Relaxed structures from a DFT study of interstitial H in amorphous In-Ga-Zn oxide (In:Ga:Zn = 1:4:1)

They can include metastable forms and reference structures, such as a clean host or a free molecule. Learned potentials proposed many of the starting structures, and made any amorphous part.

A periodic cell (Ga48HIn12O102Zn12, charge -1), relaxed in HSE06:
175
Lattice="12.821 0 0 0 12.821 0 0 0 12.821" pbc="T T T"
O 8.448 12.673 0.01
O 10.864 1.587 0.137
O 6.05 4.997 0.241
O 11.861 11.278 0.242
Ga 4.461 1.213 0.331
Ga 12.68 1.621 0.53
O 0.286 7.719 0.501
In 3.543 11.117 0.483
O 6.202 1.87 0.601
O 8.717 3.757 0.575
O 1.471 4.858 0.639
O 10.42 8.842 0.609
In 4.537 6.373 0.764
O 2.786 7.412 0.805
O 10.639 6.151 0.913
Zn 7.664 7.36 0.931
Ga 6.885 3.549 0.995
O 7.675 9.318 1.214
Ga 7.368 0.55 1.294
O 3.367 2.702 1.338
O 1.639 10.349 1.281
O 0.688 0.234 1.392
O 3.746 0.071 1.637
Ga 11.595 7.622 1.587
Ga 9.473 5.02 1.757
Ga 1.443 8.577 1.819
Ga 0.105 11.318 1.817
Zn 10.004 2.2 1.869
O 12.711 2.93 1.921
O 5.903 7.507 1.892
Ga 9.346 9.656 1.859
O 4.504 10.15 2.145
Ga 0.586 4.638 2.235
Ga 6.126 9.317 2.273
Zn 2.326 1.035 2.418
O 8.273 1.67 2.456
O 8.265 6.204 2.484
O 12.411 9.08 2.504
O 6.55 12.384 2.601
O 9.437 11.283 2.693
O 6.581 3.799 2.805
O 12.56 6.203 2.816
O 10.314 3.9 2.882
O 4.231 5.53 2.858
O 11.008 1.002 3.022
Zn 3.532 3.654 3.084
Zn 6.259 5.694 3.061
O 9.985 8.545 3.26
Ga 12.451 2 3.51
O 1.685 4.214 3.612
O 1.924 8.108 3.571
O 12.173 11.375 3.592
Ga 7.797 11.532 3.65
Zn 5.244 0.583 3.809
O 1.104 1.026 3.923
Ga 7.567 2.628 3.871
O 6.973 9.873 3.854
Ga 3.881 10.493 3.865
O 3.739 1.902 4.075
Ga 11.398 9.598 4.059
Ga 10.51 12.413 4.063
In 3.476 6.925 4.226
O 2.116 11.007 4.198
In 8.738 7.115 4.316
Ga 12.246 6.715 4.532
O 4.399 8.81 4.582
Ga 10.355 4.164 4.731
O 10.506 6.088 4.731
O 6.586 6.635 4.707
O 4.761 11.786 4.824
O 6.553 1.575 4.941
O 11.986 3.075 4.946
O 8.789 12.491 4.852
O 8.603 3.585 5.029
Ga 0.761 12.321 4.961
O 12.348 8.41 5.181
In 1.401 9.398 5.28
Zn 1.188 4.349 5.442
O 11.663 0.213 5.577
In 6.277 8.798 5.594
O 10.584 10.386 5.593
Ga 2.967 1.621 5.723
O 2.694 5.871 5.831
O 8.28 8.356 5.857
O 0.082 5.973 6.184
O 1.657 0.495 6.332
Ga 6.187 5.827 6.352
O 0.444 10.998 6.358
Ga 11.556 1.928 6.482
Zn 5.756 2.439 6.511
O 2.378 3.227 6.529
O 5.12 4.34 6.462
O 10.471 4.329 6.645
Ga 4.762 11.892 6.67
In 8.281 0.446 6.753
O 2.462 8.443 6.762
O 4.36 1.09 6.884
O 9.778 1.877 6.852
O 7.816 5.372 6.949
Ga 11.411 11.595 6.921
Ga 8.79 3.537 7.042
O 5.305 7.315 6.973
In 9.796 9.005 7.02
O 5.415 9.971 7.148
Ga 3.469 4.649 7.234
Ga 11.322 5.786 7.266
Ga 1.507 6.926 7.272
O 6.537 12.283 7.258
O 7.36 2.401 7.625
Ga 4.147 8.643 7.571
O 3.241 11.378 7.605
O 12.656 2.657 7.7
O 10.049 7.024 7.805
O 9.698 12.018 7.751
Ga 1.505 12.154 7.824
O 12.39 12.667 8.181
Zn 1.726 2.459 8.309
O 11.202 10.033 8.338
O 2.48 5.837 8.351
O 0.281 7.822 8.447
Ga 8.626 5.939 8.489
O 8.402 9.716 8.49
Zn 4.341 0.82 8.917
O 3.559 3.705 8.946
O 11.986 5.274 8.856
In 6.55 11.026 8.931
O 8.805 4.155 8.98
Ga 0.015 9.509 9.061
O 2.287 0.777 9.199
O 1.271 10.798 9.178
Ga 12.151 3.537 9.302
Ga 9.739 10.935 9.304
O 3.847 8.746 9.35
Ga 7.266 2.996 9.46
Ga 11.604 0.485 9.695
O 5.644 1.988 9.735
O 7.714 6.899 9.735
O 4.839 11.947 9.774
O 11.084 2.207 9.94
O 1.074 3.509 9.896
In 3.196 10.734 9.919
Ga 2.265 4.911 9.978
Zn 12.511 6.694 10.017
Ga 8.093 8.655 10.039
O 6.245 4.395 10.323
O 6.483 9.431 10.381
Ga 4.608 3.34 10.456
O 10.255 12.287 10.512
O 8.167 2.03 10.78
O 9.448 9.686 10.802
In 7.766 12.8 10.83
O 1.375 6.311 10.874
Ga 4.915 8.611 10.879
O 12.481 9.783 10.926
O 0.037 0.224 11.023
Ga 1.891 0.917 11.047
O 11.022 7.387 11.019
O 10.841 4.577 11.34
Ga 6.731 5.841 11.334
H 5.076 12.286 11.407
In 9.841 2.873 11.53
O 3.431 4.513 11.494
O 3.59 1.88 11.598
O 5.355 7.058 11.689
Ga 10.949 9.091 11.702
Ga 0.358 11.351 11.686
O 2.178 11.902 11.68
O 3.82 9.758 11.757
Ga 10.121 6.092 11.932
O 1.152 2.211 12.232
O 8.299 6.451 12.199
O 5.165 12.385 12.386
Ga 1.484 6.527 12.644
Zn 10.367 12.461 12.582
Ga 2.49 3.4 12.687

A periodic cell (Ga48In12O102Zn12), relaxed in r2SCAN:
174
Lattice="12.821 0 0 0 12.821 0 0 0 12.821" pbc="T T T"
O 10.707 1.463 0.14
O 11.556 11.057 0.139
O 6.135 5.083 0.21
In 3.728 11.278 0.435
Ga 4.356 1.452 0.475
Ga 12.534 1.509 0.475
O 6.187 2.028 0.453
O 8.748 3.753 0.529
O 0.208 7.77 0.464
O 1.312 4.895 0.576
O 10.295 8.683 0.645
In 4.47 6.31 0.668
O 2.745 7.452 0.712
O 10.745 6.012 0.842
Zn 7.635 7.327 0.876
O 1.409 10.423 0.899
Ga 6.918 3.615 0.98
Ga 7.113 0.487 1.214
O 3.52 2.999 1.24
O 7.6 9.295 1.159
O 0.356 0.023 1.367
Ga 11.55 7.584 1.591
Ga 1.443 8.665 1.643
O 3.558 0.202 1.678
Ga 9.502 5.009 1.735
Zn 9.88 2.131 1.844
O 5.836 7.48 1.841
Ga 12.545 11.09 1.791
O 12.642 2.869 1.881
Ga 9.262 9.627 1.853
O 4.431 10.179 2.108
Ga 0.444 4.627 2.178
Ga 6.053 9.29 2.216
Zn 1.942 0.524 2.439
O 8.13 1.607 2.365
O 8.288 6.22 2.426
O 12.343 9.216 2.44
O 9.333 11.291 2.625
O 6.391 12.4 2.642
O 6.611 3.846 2.788
O 4.155 5.522 2.791
O 12.497 6.26 2.796
O 10.282 3.856 2.885
Zn 6.188 5.719 2.996
O 10.858 1.079 3.148
Zn 3.395 3.641 3.075
O 9.943 8.552 3.29
O 1.897 8.239 3.41
Ga 12.343 2.051 3.519
O 1.564 4.271 3.572
O 12.002 11.387 3.644
Ga 7.721 11.564 3.604
Zn 5.132 0.659 3.805
Ga 7.542 2.595 3.821
O 6.912 9.875 3.792
Ga 3.832 10.521 3.844
O 0.976 1.028 3.956
O 3.708 2.001 4.134
In 3.363 6.935 4.1
Ga 11.305 9.614 4.102
O 2.047 11.086 4.073
Ga 10.446 12.437 4.135
In 8.69 7.111 4.307
Ga 12.176 6.694 4.54
O 4.327 8.818 4.519
Ga 10.309 4.15 4.735
O 10.447 6.064 4.715
O 6.544 6.645 4.655
O 4.664 11.84 4.826
O 6.523 1.564 4.915
O 8.725 12.462 4.862
O 11.992 3.114 5.005
O 8.573 3.525 5.027
O 12.329 8.407 5.126
Ga 0.677 12.367 5.054
In 1.358 9.436 5.178
Zn 1.071 4.32 5.418
In 6.227 8.765 5.487
O 11.641 0.241 5.684
O 10.552 10.378 5.666
Ga 2.949 1.688 5.766
O 2.616 5.932 5.781
O 8.232 8.351 5.886
O 0.026 5.973 6.182
Ga 6.153 5.834 6.306
O 1.708 0.472 6.375
Zn 5.75 2.535 6.401
O 5.052 4.377 6.412
O 0.447 10.99 6.351
Ga 11.54 1.987 6.595
O 2.289 3.275 6.557
Ga 4.837 12.019 6.637
O 10.427 4.326 6.658
O 2.427 8.519 6.726
In 8.303 0.432 6.786
O 4.411 1.177 6.858
O 9.751 1.889 6.925
O 7.782 5.369 6.906
Ga 8.741 3.533 7.03
O 5.296 7.318 6.96
O 5.306 9.974 7.001
Ga 11.428 11.582 6.997
In 9.79 8.987 7.05
Ga 3.412 4.695 7.201
Ga 1.47 6.965 7.212
Ga 11.309 5.751 7.309
O 6.605 12.201 7.28
Ga 4.098 8.592 7.527
O 7.279 2.419 7.614
O 10.034 7.011 7.832
O 9.694 11.982 7.782
O 12.589 2.726 7.856
O 3.504 11.763 7.934
Ga 1.547 12.27 7.961
O 2.498 5.924 8.325
O 12.45 12.642 8.283
Zn 1.65 2.587 8.412
O 0.289 7.892 8.389
O 11.263 10.034 8.379
Ga 8.579 5.953 8.455
O 8.434 9.696 8.576
In 6.48 10.63 8.68
Zn 4.306 0.78 8.845
O 12.059 5.327 8.878
O 3.509 3.733 8.951
O 8.765 4.168 8.971
Ga 0.123 9.576 9.095
O 1.481 10.767 9.106
O 2.249 0.879 9.257
O 4.086 8.943 9.308
Ga 7.231 3.03 9.419
Ga 9.824 10.918 9.354
Ga 12.069 3.635 9.556
O 7.662 6.927 9.691
Ga 11.701 0.422 9.848
O 5.571 1.925 9.821
O 5.377 12.007 9.86
Ga 2.238 5.022 9.972
Zn 12.489 6.845 9.962
In 3.406 10.899 9.987
O 11.159 2.138 10.098
O 1.048 3.6 10.063
Ga 8.23 8.608 10.194
O 6.188 4.384 10.293
Ga 4.528 3.374 10.487
O 6.634 9.47 10.478
O 10.285 12.264 10.5
O 8.045 1.931 10.669
O 1.368 6.453 10.815
Ga 5.034 8.656 10.905
O 9.551 9.707 10.872
O 12.661 9.771 10.969
Ga 1.897 0.946 11.118
O 11.065 7.459 11.069
O 0.097 0.114 11.23
In 6.568 0.449 11.168
O 10.773 4.498 11.184
Ga 6.755 5.854 11.278
In 9.718 2.767 11.515
O 3.398 4.64 11.515
O 3.558 1.98 11.606
O 5.347 7.047 11.622
O 2.377 11.976 11.65
Ga 11.077 9.209 11.849
O 3.981 9.846 11.774
Ga 10.187 6.071 11.87
Ga 0.535 11.236 11.973
O 8.35 6.499 12.112
O 1.159 2.14 12.387
Zn 10.027 12.354 12.447
Ga 1.404 6.569 12.593
O 8.116 12.67 12.643
Ga 2.406 3.489 12.667
O 5.299 12.649 12.713
